Relaxed structures from a DFT study of interstitial O at the (114)[1-10] symmetric tilt grain boundary in C11b WSi2

They can include metastable forms and reference structures, such as a clean host or a free molecule. Learned potentials proposed many of the starting structures, and made any amorphous part.

A slab (OSi96W48), relaxed in r2SCAN with the first 24 atoms held:
145
Lattice="6.8128 -5.9878 0 6.8128 5.9878 0 0 0 37.21" pbc="T T F"
Si 1.984 0.124 16.901
Si 6.526 0.124 16.901
Si 11.068 0.124 16.901
Si 6.538 -2.527 17.208
Si 4.267 3.461 17.208
Si 8.809 3.461 17.208
W 6.48 -5.102 17.763
W 4.209 0.886 17.763
W 8.751 0.886 17.763
Si 4.564 -1.54 18.155
Si 9.106 -1.54 18.155
Si 6.835 4.448 18.155
Si 7.688 -3.392 19.041
Si 5.416 2.596 19.041
Si 9.958 2.596 19.041
W 2.389 -0.975 19.374
W 6.931 -0.975 19.374
W 11.473 -0.975 19.374
Si 2.749 1.519 19.88
Si 7.291 1.519 19.88
Si 11.833 1.519 19.88
Si 4.812 -1.76 20.519
Si 9.355 -1.76 20.519
Si 7.083 4.228 20.519
Si 6.553 -5.511 6.496
Si 4.282 0.477 6.496
Si 8.824 0.477 6.496
W 2.011 0.802 7.521
W 6.553 0.802 7.521
W 11.095 0.802 7.521
Si 1.99 -1.669 7.926
Si 6.532 -1.669 7.926
Si 11.074 -1.669 7.926
Si 6.546 -4.018 8.267
Si 4.276 1.97 8.267
Si 8.817 1.97 8.267
W 4.269 -0.77 8.922
W 8.811 -0.77 8.922
W 6.54 5.218 8.922
Si 4.272 -3.313 9.293
Si 8.814 -3.313 9.293
Si 6.543 2.674 9.293
Si 1.999 0.069 9.886
Si 6.541 0.069 9.886
Si 11.083 0.069 9.886
W 6.542 -2.485 10.413
W 4.271 3.503 10.413
W 8.813 3.503 10.413
Si 6.541 -5.044 10.832
Si 4.27 0.944 10.832
Si 8.812 0.944 10.832
Si 4.27 -1.64 11.351
Si 8.812 -1.64 11.351
Si 6.541 4.347 11.351
W 8.813 -4.191 11.863
W 6.542 1.797 11.863
W 11.084 1.797 11.863
Si 1.999 -0.769 12.36
Si 6.541 -0.769 12.36
Si 11.083 -0.769 12.36
Si 6.542 -3.347 12.845
Si 4.271 2.641 12.845
Si 8.813 2.641 12.845
W 4.27 0.079 13.333
W 8.812 0.079 13.333
W 13.354 0.079 13.333
Si 4.269 -2.494 13.857
Si 8.811 -2.494 13.857
Si 6.54 3.494 13.857
Si 2.001 0.923 14.329
Si 6.542 0.923 14.329
Si 11.084 0.923 14.329
W 1.998 -1.629 14.84
W 6.54 -1.629 14.84
W 11.082 -1.629 14.84
Si 6.549 -4.224 15.323
Si 4.278 1.764 15.323
Si 8.82 1.764 15.322
Si 4.258 -0.766 15.773
Si 8.8 -0.766 15.773
Si 6.529 5.222 15.773
W 4.295 -3.345 16.298
W 8.837 -3.345 16.298
W 6.566 2.643 16.298
W 7.211 -5.22 20.922
W 4.939 0.768 20.923
W 9.482 0.768 20.922
Si 7.104 -2.66 21.407
Si 4.833 3.327 21.407
Si 9.375 3.327 21.407
Si 2.624 -0.078 21.881
Si 7.166 -0.077 21.88
Si 11.708 -0.078 21.88
W 4.872 -3.504 22.367
W 9.413 -3.504 22.367
W 7.142 2.483 22.367
Si 4.887 -0.914 22.923
Si 9.43 -0.913 22.922
Si 7.159 5.073 22.921
Si 7.147 -4.357 23.361
Si 4.875 1.633 23.366
Si 9.419 1.634 23.365
W 2.616 -1.788 23.861
W 7.162 -1.787 23.86
W 4.891 4.199 23.858
Si 2.61 0.774 24.378
Si 7.155 0.769 24.373
Si 11.695 0.773 24.373
Si 9.429 -2.638 24.849
Si 7.155 3.347 24.847
Si 4.884 -2.636 24.853
W 9.428 -0.065 25.347
W 0.344 -0.068 25.351
W 4.884 -0.068 25.352
Si 7.155 -3.508 25.849
Si 4.883 2.487 25.865
Si 9.431 2.488 25.865
Si 2.616 -0.914 26.385
Si 7.155 -0.909 26.38
Si 11.699 -0.914 26.379
W 2.616 1.646 26.802
W 7.153 1.645 26.8
W 11.7 1.642 26.793
Si 4.886 -1.78 27.339
Si 9.434 -1.786 27.328
Si 7.167 4.187 27.322
Si 7.16 -5.18 27.919
Si 4.881 0.816 27.935
Si 9.422 0.831 27.926
W 7.165 -2.635 28.268
W 4.892 3.363 28.296
W 9.442 3.359 28.304
Si 7.184 0.035 28.917
Si 11.704 0.108 28.932
Si 2.596 0.157 29.001
Si 4.989 -3.542 29.279
Si 9.432 -3.51 29.305
Si 7.156 2.422 29.279
W 9.474 -1.021 29.691
W 7.129 4.913 29.683
W 4.824 -1.062 29.75
Si 7.324 -1.717 30.639
Si 2.534 -1.427 30.699
Si 11.706 -1.361 30.735
O 5.905 -1.399 31.4

A slab (OSi96W48), relaxed in r2SCAN with the first 24 atoms held:
145
Lattice="6.8128 -5.9878 0 6.8128 5.9878 0 0 0 37.21" pbc="T T F"
Si 1.984 0.124 16.901
Si 6.526 0.124 16.901
Si 11.068 0.124 16.901
Si 6.538 -2.527 17.208
Si 4.267 3.461 17.208
Si 8.809 3.461 17.208
W 6.48 -5.102 17.763
W 4.209 0.886 17.763
W 8.751 0.886 17.763
Si 4.564 -1.54 18.155
Si 9.106 -1.54 18.155
Si 6.835 4.448 18.155
Si 7.688 -3.392 19.041
Si 5.416 2.596 19.041
Si 9.958 2.596 19.041
W 2.389 -0.975 19.374
W 6.931 -0.975 19.374
W 11.473 -0.975 19.374
Si 2.749 1.519 19.88
Si 7.291 1.519 19.88
Si 11.833 1.519 19.88
Si 4.812 -1.76 20.519
Si 9.355 -1.76 20.519
Si 7.083 4.228 20.519
Si 4.312 0.5 6.485
Si 8.798 0.498 6.487
Si 6.558 -5.765 6.568
O 6.547 -2.737 6.924
W 2.023 0.77 7.515
W 11.091 0.768 7.513
W 6.554 0.892 7.519
Si 1.983 -1.687 7.94
Si 11.058 -1.688 7.942
Si 6.531 -1.475 7.965
Si 6.551 -3.999 8.106
Si 4.252 1.966 8.279
Si 8.849 1.965 8.28
W 4.24 -0.748 8.931
W 8.835 -0.748 8.933
W 6.537 5.161 8.952
Si 4.303 -3.325 9.282
Si 8.786 -3.324 9.282
Si 6.545 2.667 9.329
Si 1.981 0.065 9.886
Si 6.54 0.112 9.908
Si 11.099 0.065 9.886
W 6.542 -2.485 10.366
W 4.263 3.504 10.425
W 8.822 3.505 10.425
Si 6.541 -5.046 10.823
Si 4.261 0.947 10.839
Si 8.822 0.947 10.84
Si 4.275 -1.637 11.344
Si 8.808 -1.637 11.345
Si 6.542 4.341 11.371
W 8.807 -4.187 11.853
W 6.542 1.797 11.878
W 11.092 1.801 11.854
Si 2.003 -0.769 12.363
Si 6.541 -0.771 12.354
Si 11.081 -0.769 12.363
Si 6.542 -3.349 12.83
Si 4.267 2.641 12.85
Si 8.817 2.641 12.85
W 4.271 0.08 13.334
W 8.811 0.08 13.335
W 13.354 0.081 13.332
Si 4.271 -2.494 13.855
Si 8.809 -2.494 13.855
Si 6.54 3.494 13.866
Si 2.002 0.924 14.329
Si 6.543 0.922 14.333
Si 11.084 0.924 14.328
W 1.999 -1.628 14.842
W 6.54 -1.63 14.833
W 11.081 -1.628 14.842
Si 6.549 -4.223 15.32
Si 4.277 1.763 15.325
Si 8.821 1.763 15.325
Si 4.259 -0.766 15.773
Si 8.799 -0.766 15.773
Si 6.529 5.224 15.774
W 4.296 -3.344 16.296
W 8.837 -3.345 16.297
W 6.566 2.642 16.3
W 7.211 -5.22 20.923
W 4.939 0.768 20.923
W 9.481 0.768 20.923
Si 7.104 -2.66 21.407
Si 4.833 3.327 21.407
Si 9.375 3.327 21.407
Si 2.624 -0.077 21.88
Si 7.166 -0.077 21.88
Si 11.708 -0.077 21.88
W 4.871 -3.505 22.367
W 9.413 -3.505 22.367
W 7.142 2.483 22.367
Si 4.888 -0.915 22.922
Si 9.43 -0.915 22.922
Si 7.159 5.073 22.922
Si 7.147 -4.355 23.365
Si 4.876 1.633 23.365
Si 9.418 1.633 23.365
W 2.619 -1.788 23.859
W 7.161 -1.788 23.859
W 4.89 4.2 23.859
Si 2.611 0.771 24.374
Si 7.153 0.771 24.374
Si 11.695 0.771 24.374
Si 4.886 -2.641 24.849
Si 9.428 -2.641 24.849
Si 7.157 3.347 24.849
W 0.343 -0.067 25.353
W 4.885 -0.067 25.353
W 9.427 -0.067 25.353
Si 7.157 -3.502 25.863
Si 4.886 2.486 25.863
Si 9.427 2.486 25.863
Si 2.614 -0.918 26.383
Si 7.156 -0.918 26.383
Si 11.698 -0.918 26.383
W 2.616 1.642 26.795
W 7.158 1.642 26.796
W 11.7 1.642 26.796
Si 4.886 -1.793 27.328
Si 9.428 -1.793 27.328
Si 7.157 4.195 27.328
Si 7.156 -5.173 27.926
Si 4.886 0.815 27.926
Si 9.427 0.815 27.926
W 7.157 -2.631 28.288
W 4.886 3.357 28.288
W 9.428 3.357 28.288
Si 2.616 0.111 28.947
Si 7.158 0.111 28.947
Si 11.7 0.111 28.947
Si 4.885 -3.529 29.289
Si 9.427 -3.529 29.289
Si 7.156 2.459 29.289
W 4.889 -1.058 29.692
W 9.431 -1.058 29.692
W 7.16 4.93 29.692
Si 2.619 -1.386 30.716
Si 7.161 -1.387 30.716
Si 11.702 -1.387 30.716

A slab (OSi96W48), relaxed in r2SCAN with the first 24 atoms held:
145
Lattice="6.8128 -5.9878 0 6.8128 5.9878 0 0 0 37.21" pbc="T T F"
Si 1.984 0.124 16.901
Si 6.526 0.124 16.901
Si 11.068 0.124 16.901
Si 6.538 -2.527 17.208
Si 4.267 3.461 17.208
Si 8.809 3.461 17.208
W 6.48 -5.102 17.763
W 4.209 0.886 17.763
W 8.751 0.886 17.763
Si 4.564 -1.54 18.155
Si 9.106 -1.54 18.155
Si 6.835 4.448 18.155
Si 7.688 -3.392 19.041
Si 5.416 2.596 19.041
Si 9.958 2.596 19.041
W 2.389 -0.975 19.374
W 6.931 -0.975 19.374
W 11.473 -0.975 19.374
Si 2.749 1.519 19.88
Si 7.291 1.519 19.88
Si 11.833 1.519 19.88
Si 4.812 -1.76 20.519
Si 9.355 -1.76 20.519
Si 7.083 4.228 20.519
Si 4.13 0.971 6.312
Si 6.477 -5.518 6.495
Si 8.706 0.393 6.526
O 5.708 -1.131 7.266
W 6.432 0.838 7.509
W 11 0.785 7.518
W 1.957 0.862 7.502
Si 7.055 -1.981 7.839
Si 11.228 -1.67 7.914
Si 2.023 -1.607 7.893
Si 8.776 2.049 8.166
Si 6.458 -4.206 8.43
Si 4.246 1.946 8.371
W 4.331 -0.758 8.903
W 8.847 -0.774 8.924
W 6.556 5.231 8.964
Si 4.23 -3.311 9.299
Si 8.826 -3.324 9.347
Si 6.55 2.681 9.32
Si 2.019 0.07 9.878
Si 6.583 0.074 9.882
Si 11.099 0.074 9.896
W 6.534 -2.478 10.383
W 4.263 3.509 10.409
W 8.814 3.522 10.402
Si 8.816 0.961 10.836
Si 6.546 -5.045 10.869
Si 4.28 0.936 10.852
Si 4.264 -1.628 11.335
Si 8.81 -1.631 11.361
Si 6.542 4.353 11.364
W 6.543 1.798 11.85
W 8.816 -4.185 11.866
W 11.087 1.805 11.857
Si 2 -0.764 12.363
Si 6.539 -0.765 12.358
Si 11.082 -0.765 12.37
Si 6.542 -3.345 12.843
Si 8.817 2.647 12.838
Si 4.271 2.642 12.851
W 4.273 0.081 13.33
W 8.813 0.083 13.328
W 13.353 0.083 13.34
Si 4.27 -2.491 13.854
Si 8.81 -2.494 13.861
Si 6.542 3.493 13.862
Si 2.002 0.923 14.335
Si 6.544 0.923 14.33
Si 11.084 0.926 14.333
W 1.999 -1.628 14.836
W 6.541 -1.626 14.835
W 11.082 -1.627 14.838
Si 6.549 -4.222 15.324
Si 4.279 1.764 15.324
Si 8.82 1.766 15.322
Si 4.259 -0.766 15.774
Si 8.8 -0.765 15.775
Si 6.53 5.222 15.776
W 4.295 -3.344 16.295
W 8.838 -3.344 16.299
W 6.566 2.643 16.296
W 7.211 -5.219 20.922
W 4.94 0.768 20.923
W 9.482 0.768 20.922
Si 7.104 -2.66 21.407
Si 4.833 3.327 21.407
Si 9.375 3.327 21.407
Si 2.624 -0.077 21.88
Si 7.166 -0.077 21.88
Si 11.708 -0.077 21.88
W 4.871 -3.505 22.367
W 9.413 -3.505 22.367
W 7.142 2.483 22.367
Si 4.889 -0.914 22.922
Si 9.43 -0.915 22.922
Si 7.16 5.073 22.922
Si 7.148 -4.354 23.365
Si 4.877 1.633 23.365
Si 9.418 1.633 23.365
W 2.62 -1.788 23.859
W 7.162 -1.788 23.859
W 4.891 4.2 23.859
Si 2.612 0.771 24.374
Si 7.154 0.771 24.374
Si 11.696 0.771 24.374
Si 4.887 -2.641 24.848
Si 9.429 -2.641 24.848
Si 7.158 3.347 24.848
W 0.344 -0.067 25.353
W 4.886 -0.067 25.353
W 9.428 -0.067 25.353
Si 7.157 -3.502 25.863
Si 4.886 2.486 25.863
Si 9.428 2.486 25.863
Si 2.615 -0.918 26.383
Si 7.157 -0.918 26.383
Si 11.699 -0.918 26.383
W 2.617 1.642 26.795
W 7.159 1.642 26.795
W 11.701 1.642 26.795
Si 4.887 -1.793 27.328
Si 9.429 -1.793 27.328
Si 7.158 4.195 27.328
Si 7.157 -5.173 27.926
Si 4.886 0.815 27.926
Si 9.428 0.815 27.926
W 7.158 -2.631 28.288
W 4.887 3.357 28.288
W 9.429 3.357 28.288
Si 2.617 0.111 28.947
Si 7.159 0.111 28.947
Si 11.701 0.111 28.947
Si 4.886 -3.528 29.289
Si 9.428 -3.528 29.289
Si 7.157 2.459 29.289
W 4.89 -1.058 29.692
W 9.432 -1.058 29.692
W 7.161 4.93 29.692
Si 2.62 -1.387 30.715
Si 7.161 -1.387 30.715
Si 11.703 -1.387 30.715
